Relaxed structures from a DFT study of hexafluorobutadiene adsorbed on bare Cu(111)

They can include metastable forms and reference structures, such as a clean host or a free molecule. Learned potentials proposed many of the starting structures, and made any amorphous part.

A slab (C4Cu64F6), relaxed in r2SCAN+rVV10 with the first 32 atoms held:
74
Lattice="10.07 0 0 -5.035 8.7209 0 0 0 27" pbc="T T F"
Cu 0 1.454 5
Cu 2.518 1.454 5
Cu 5.035 1.454 5
Cu 7.553 1.454 5
Cu -1.259 3.634 5
Cu 1.259 3.634 5
Cu 3.776 3.634 5
Cu 6.294 3.634 5
Cu -2.518 5.814 5
Cu 0 5.814 5
Cu 2.518 5.814 5
Cu 5.035 5.814 5
Cu -3.776 7.994 5
Cu -1.259 7.994 5
Cu 1.259 7.994 5
Cu 3.776 7.994 5
Cu 1.259 0.727 7.056
Cu 3.776 0.727 7.056
Cu 6.294 0.727 7.056
Cu 8.811 0.727 7.056
Cu 0 2.907 7.056
Cu 2.518 2.907 7.056
Cu 5.035 2.907 7.056
Cu 7.553 2.907 7.056
Cu -1.259 5.087 7.056
Cu 1.259 5.087 7.056
Cu 3.776 5.087 7.056
Cu 6.294 5.087 7.056
Cu -2.518 7.267 7.056
Cu 0 7.267 7.056
Cu 2.518 7.267 7.056
Cu 5.035 7.267 7.056
Cu 2.485 0.016 9.092
Cu 5.004 0.024 9.094
Cu 7.519 0.028 9.097
Cu 10.036 0.023 9.095
Cu 1.222 2.203 9.098
Cu 3.748 2.203 9.1
Cu 6.262 2.212 9.107
Cu 8.777 2.216 9.109
Cu -0.046 4.375 9.101
Cu 2.486 4.381 9.102
Cu 5.016 4.373 9.105
Cu -1.296 6.553 9.094
Cu 1.222 6.558 9.086
Cu 3.746 6.56 9.085
Cu 6.267 6.55 9.096
Cu 7.519 4.36 9.15
Cu 4.98 1.45 11.118
Cu -0.028 1.453 11.117
Cu 2.478 1.465 11.119
Cu 7.51 1.462 11.115
Cu 1.241 3.659 11.12
Cu 3.711 3.658 11.127
Cu -2.555 5.856 11.126
Cu -0.032 5.866 11.1
Cu 2.475 5.856 11.109
Cu 4.984 5.864 11.098
Cu -3.815 8.017 11.126
Cu -1.301 8.018 11.126
Cu 1.218 8.017 11.121
Cu 3.732 8.018 11.12
Cu -1.248 3.638 11.221
Cu 6.206 3.637 11.217
C 5.926 3.603 13.194
C -1.009 3.667 13.202
F 4.613 3.892 13.546
F 0.285 4.012 13.567
F 6.174 2.365 13.74
F -1.216 2.423 13.756
C 6.792 4.65 13.808
C -1.924 4.679 13.808
F 6.148 5.712 14.299
F -1.327 5.763 14.31

A slab (C4Cu64F6), relaxed in r2SCAN+rVV10 with the first 32 atoms held:
74
Lattice="10.07 0 0 -5.035 8.7209 0 0 0 27" pbc="T T F"
Cu 0 1.454 5
Cu 2.518 1.454 5
Cu 5.035 1.454 5
Cu 7.553 1.454 5
Cu -1.259 3.634 5
Cu 1.259 3.634 5
Cu 3.776 3.634 5
Cu 6.294 3.634 5
Cu -2.518 5.814 5
Cu 0 5.814 5
Cu 2.518 5.814 5
Cu 5.035 5.814 5
Cu -3.776 7.994 5
Cu -1.259 7.994 5
Cu 1.259 7.994 5
Cu 3.776 7.994 5
Cu 1.259 0.727 7.056
Cu 3.776 0.727 7.056
Cu 6.294 0.727 7.056
Cu 8.811 0.727 7.056
Cu 0 2.907 7.056
Cu 2.518 2.907 7.056
Cu 5.035 2.907 7.056
Cu 7.553 2.907 7.056
Cu -1.259 5.087 7.056
Cu 1.259 5.087 7.056
Cu 3.776 5.087 7.056
Cu 6.294 5.087 7.056
Cu -2.518 7.267 7.056
Cu 0 7.267 7.056
Cu 2.518 7.267 7.056
Cu 5.035 7.267 7.056
Cu 2.466 0.009 9.13
Cu 5.021 0.007 9.128
Cu 7.516 0.014 9.117
Cu 10.043 0.013 9.12
Cu 1.231 2.195 9.088
Cu 3.741 2.184 9.088
Cu 6.254 2.195 9.083
Cu 8.78 2.199 9.088
Cu -0.027 4.387 9.092
Cu 2.485 4.378 9.083
Cu 5.001 4.378 9.082
Cu 7.518 4.388 9.092
Cu -1.286 6.568 9.1
Cu 1.227 6.582 9.118
Cu 3.745 6.568 9.102
Cu 6.263 6.579 9.113
Cu -0.032 1.53 11.091
Cu 2.477 1.488 11.125
Cu 4.981 1.488 11.119
Cu 7.507 1.53 11.083
Cu 3.736 3.64 11.108
Cu -1.298 3.681 11.115
Cu 1.219 3.662 11.116
Cu 6.254 3.66 11.106
Cu -2.54 5.835 11.119
Cu -0.04 5.836 11.127
Cu 2.472 5.792 11.089
Cu 5.003 5.79 11.085
Cu -1.299 8.017 11.14
Cu 3.737 8.018 11.119
Cu -3.823 8.021 11.287
Cu 1.226 8.023 11.285
C -4.373 7.784 13.227
C 1.735 8.237 13.234
C 3.113 7.69 13.452
C 4.32 8.328 13.45
F 6.743 0.851 13.592
F 9.371 0.951 13.569
F 3.097 6.347 13.569
F 5.719 6.442 13.565
F 0.867 7.598 14.068
F -3.504 8.406 14.073

A slab (C4Cu64F6), relaxed in r2SCAN+rVV10 with the first 32 atoms held:
74
Lattice="10.07 0 0 -5.035 8.7209 0 0 0 27" pbc="T T F"
Cu 0 1.454 5
Cu 2.518 1.454 5
Cu 5.035 1.454 5
Cu 7.553 1.454 5
Cu -1.259 3.634 5
Cu 1.259 3.634 5
Cu 3.776 3.634 5
Cu 6.294 3.634 5
Cu -2.518 5.814 5
Cu 0 5.814 5
Cu 2.518 5.814 5
Cu 5.035 5.814 5
Cu -3.776 7.994 5
Cu -1.259 7.994 5
Cu 1.259 7.994 5
Cu 3.776 7.994 5
Cu 1.259 0.727 7.056
Cu 3.776 0.727 7.056
Cu 6.294 0.727 7.056
Cu 8.811 0.727 7.056
Cu 0 2.907 7.056
Cu 2.518 2.907 7.056
Cu 5.035 2.907 7.056
Cu 7.553 2.907 7.056
Cu -1.259 5.087 7.056
Cu 1.259 5.087 7.056
Cu 3.776 5.087 7.056
Cu 6.294 5.087 7.056
Cu -2.518 7.267 7.056
Cu 0 7.267 7.056
Cu 2.518 7.267 7.056
Cu 5.035 7.267 7.056
Cu 2.48 0.022 9.097
Cu 4.998 0.023 9.096
Cu 7.517 0.021 9.095
Cu 10.033 0.021 9.096
Cu 1.223 2.201 9.096
Cu 3.74 2.202 9.098
Cu 6.257 2.202 9.097
Cu 8.775 2.203 9.098
Cu -0.037 4.383 9.102
Cu 2.482 4.382 9.096
Cu 4.998 4.383 9.097
Cu 7.516 4.382 9.099
Cu -1.294 6.562 9.099
Cu 1.223 6.562 9.097
Cu 3.74 6.563 9.096
Cu 6.256 6.563 9.096
Cu -0.045 1.479 11.124
Cu 2.473 1.48 11.129
Cu 4.989 1.482 11.13
Cu 7.505 1.48 11.124
Cu -1.307 3.66 11.131
Cu 1.219 3.658 11.122
Cu 3.732 3.661 11.129
Cu 6.245 3.661 11.127
Cu -2.568 5.846 11.122
Cu -0.042 5.846 11.131
Cu 2.475 5.842 11.124
Cu 4.989 5.842 11.129
Cu -3.823 8.023 11.128
Cu -1.306 8.026 11.125
Cu 1.214 8.026 11.122
Cu 3.73 8.021 11.128
C -1.763 3.3 14.227
F 0.525 3.427 14.187
C -0.657 4.061 14.195
C -0.602 5.499 14.194
F -1.784 6.133 14.197
C 0.504 6.261 14.216
F 8.36 1.99 14.272
F 7.081 3.753 14.281
F 1.731 5.807 14.26
F 0.452 7.57 14.26

A slab (C4Cu64F6), relaxed in r2SCAN+rVV10 with the first 32 atoms held:
74
Lattice="10.07 0 0 -5.035 8.7209 0 0 0 27" pbc="T T F"
Cu 0 1.454 5
Cu 2.518 1.454 5
Cu 5.035 1.454 5
Cu 7.553 1.454 5
Cu -1.259 3.634 5
Cu 1.259 3.634 5
Cu 3.776 3.634 5
Cu 6.294 3.634 5
Cu -2.518 5.814 5
Cu 0 5.814 5
Cu 2.518 5.814 5
Cu 5.035 5.814 5
Cu -3.776 7.994 5
Cu -1.259 7.994 5
Cu 1.259 7.994 5
Cu 3.776 7.994 5
Cu 1.259 0.727 7.056
Cu 3.776 0.727 7.056
Cu 6.294 0.727 7.056
Cu 8.811 0.727 7.056
Cu 0 2.907 7.056
Cu 2.518 2.907 7.056
Cu 5.035 2.907 7.056
Cu 7.553 2.907 7.056
Cu -1.259 5.087 7.056
Cu 1.259 5.087 7.056
Cu 3.776 5.087 7.056
Cu 6.294 5.087 7.056
Cu -2.518 7.267 7.056
Cu 0 7.267 7.056
Cu 2.518 7.267 7.056
Cu 5.035 7.267 7.056
Cu 2.496 0.016 9.101
Cu 5.013 0.002 9.127
Cu 7.5 0.014 9.107
Cu 10.03 0.025 9.084
Cu 1.222 2.203 9.087
Cu 3.746 2.193 9.092
Cu 6.261 2.192 9.095
Cu 8.777 2.204 9.099
Cu -0.038 4.398 9.117
Cu 2.481 4.387 9.101
Cu 5.003 4.377 9.092
Cu 7.526 4.376 9.096
Cu -1.278 6.561 9.116
Cu 1.218 6.561 9.126
Cu 3.735 6.563 9.097
Cu 6.266 6.563 9.085
Cu -0.042 1.483 11.124
Cu 2.465 1.493 11.117
Cu 4.996 1.49 11.123
Cu 7.516 1.491 11.127
Cu -1.311 3.643 11.145
Cu 1.222 3.642 11.112
Cu 3.745 3.644 11.119
Cu 6.247 3.65 11.125
Cu -2.59 5.819 11.097
Cu 2.517 5.805 11.123
Cu 5.007 5.833 11.109
Cu -3.841 8.024 11.102
Cu 3.755 8.036 11.104
Cu -1.344 8.052 11.14
Cu -0.063 5.804 11.206
Cu 1.254 8.044 11.228
C -0.063 6.452 13.118
C 1.152 7.341 13.089
F -1.187 7.391 13.247
F 2.279 6.524 13.354
F -1.105 4.403 13.773
C -0.216 5.395 14.092
F 1.158 8.281 14.072
C 0.411 5.225 15.259
F 1.239 6.081 15.792
F 0.272 4.156 16.003

A slab (C4Cu64F6), relaxed in rev-vdW-DF2 with the first 32 atoms held:
74
Lattice="10.204 0 0 -5.102 8.8369 0 0 0 27.3591" pbc="T T F"
Cu 0 1.473 5.066
Cu 2.551 1.473 5.066
Cu 5.102 1.473 5.066
Cu 7.653 1.473 5.066
Cu -1.276 3.682 5.066
Cu 1.276 3.682 5.066
Cu 3.826 3.682 5.066
Cu 6.378 3.682 5.066
Cu -2.551 5.891 5.066
Cu 0 5.891 5.066
Cu 2.551 5.891 5.066
Cu 5.102 5.891 5.066
Cu -3.826 8.1 5.066
Cu -1.276 8.1 5.066
Cu 1.276 8.1 5.066
Cu 3.826 8.1 5.066
Cu 1.276 0.737 7.15
Cu 3.826 0.737 7.15
Cu 6.378 0.737 7.15
Cu 8.928 0.737 7.15
Cu 0 2.946 7.15
Cu 2.551 2.946 7.15
Cu 5.102 2.946 7.15
Cu 7.653 2.946 7.15
Cu -1.276 5.155 7.15
Cu 1.276 5.155 7.15
Cu 3.826 5.155 7.15
Cu 6.378 5.155 7.15
Cu -2.551 7.364 7.15
Cu 0 7.364 7.15
Cu 2.552 7.364 7.15
Cu 5.102 7.364 7.15
Cu 7.617 0.012 9.233
Cu 10.182 0.011 9.236
Cu 1.255 2.223 9.204
Cu 3.796 2.209 9.208
Cu 6.341 2.223 9.201
Cu 8.901 2.229 9.201
Cu -0.024 4.444 9.211
Cu 2.522 4.432 9.199
Cu 5.073 4.432 9.198
Cu 7.621 4.445 9.211
Cu -1.3 6.654 9.22
Cu 1.245 6.67 9.239
Cu 3.798 6.652 9.212
Cu 6.351 6.669 9.235
Cu 2.5 0.005 9.256
Cu 5.094 0.003 9.254
Cu -0.025 1.546 11.225
Cu 7.616 1.545 11.219
Cu 2.513 5.866 11.227
Cu 5.072 5.866 11.221
Cu 3.793 8.119 11.248
Cu 2.517 1.502 11.274
Cu 5.06 1.502 11.27
Cu -1.31 3.727 11.264
Cu 1.242 3.708 11.264
Cu 3.793 3.685 11.258
Cu 6.343 3.707 11.26
Cu -2.574 5.913 11.269
Cu -0.035 5.912 11.274
Cu -1.31 8.12 11.29
Cu -3.886 8.126 11.476
Cu 1.266 8.124 11.473
C -4.438 7.966 13.454
C 1.782 8.281 13.455
C 3.181 7.778 13.669
C 4.367 8.467 13.667
F 9.426 0.981 13.771
F 3.222 6.428 13.781
F 6.781 0.763 13.863
F 5.869 6.646 13.856
F 0.918 7.559 14.242
F -3.574 8.687 14.243

A slab (C4Cu64F6), relaxed in vdW-DF2 with the first 32 atoms held:
74
Lattice="10.6168 0 0 -5.3084 9.1944 0 0 0 28.4661" pbc="T T F"
Cu 0 1.533 5.271
Cu 2.655 1.533 5.271
Cu 5.308 1.533 5.271
Cu 7.963 1.533 5.271
Cu -1.327 3.831 5.271
Cu 1.327 3.831 5.271
Cu 3.981 3.831 5.271
Cu 6.636 3.831 5.271
Cu -2.655 6.13 5.271
Cu 0 6.13 5.271
Cu 2.655 6.13 5.271
Cu 5.308 6.13 5.271
Cu -3.981 8.428 5.271
Cu -1.327 8.428 5.271
Cu 1.327 8.428 5.271
Cu 3.981 8.428 5.271
Cu 1.327 0.766 7.439
Cu 3.981 0.766 7.439
Cu 6.636 0.766 7.439
Cu 9.289 0.766 7.439
Cu 0 3.065 7.439
Cu 2.655 3.065 7.439
Cu 5.308 3.065 7.439
Cu 7.963 3.065 7.439
Cu -1.327 5.363 7.439
Cu 1.327 5.363 7.439
Cu 3.981 5.363 7.439
Cu 6.636 5.363 7.439
Cu -2.655 7.662 7.439
Cu 0 7.662 7.439
Cu 2.655 7.662 7.439
Cu 5.308 7.662 7.439
Cu 0.015 0.013 9.577
Cu 7.917 0.013 9.578
Cu 1.325 2.304 9.578
Cu 3.962 2.282 9.581
Cu 6.607 2.303 9.574
Cu 9.277 2.317 9.569
Cu -0.01 4.62 9.584
Cu 2.636 4.597 9.57
Cu 5.293 4.594 9.566
Cu 7.943 4.621 9.583
Cu -3.996 6.939 9.625
Cu -1.338 6.917 9.598
Cu 1.31 6.94 9.631
Cu 3.966 6.89 9.551
Cu 0.007 9.181 9.647
Cu -2.696 9.184 9.655
Cu 3.968 8.425 11.558
Cu 2.638 1.538 11.746
Cu 5.292 1.539 11.741
Cu -0.009 1.594 11.677
Cu 7.949 1.593 11.665
Cu 1.312 3.841 11.731
Cu 3.968 3.808 11.726
Cu 6.622 3.84 11.73
Cu -1.342 3.867 11.731
Cu -2.662 6.143 11.738
Cu -0.012 6.144 11.743
Cu 2.642 6.078 11.685
Cu 5.29 6.077 11.672
Cu -1.339 8.43 11.768
Cu -4.074 8.439 12.095
Cu 1.396 8.43 12.097
C -4.668 8.31 14.127
C 1.98 8.572 14.129
F 9.793 0.967 14.4
F 3.444 6.721 14.418
C 3.378 8.097 14.395
C 4.552 8.785 14.391
F 7.131 0.712 14.535
F 6.107 6.977 14.537
F 1.076 7.819 14.886
F -3.764 9.066 14.882
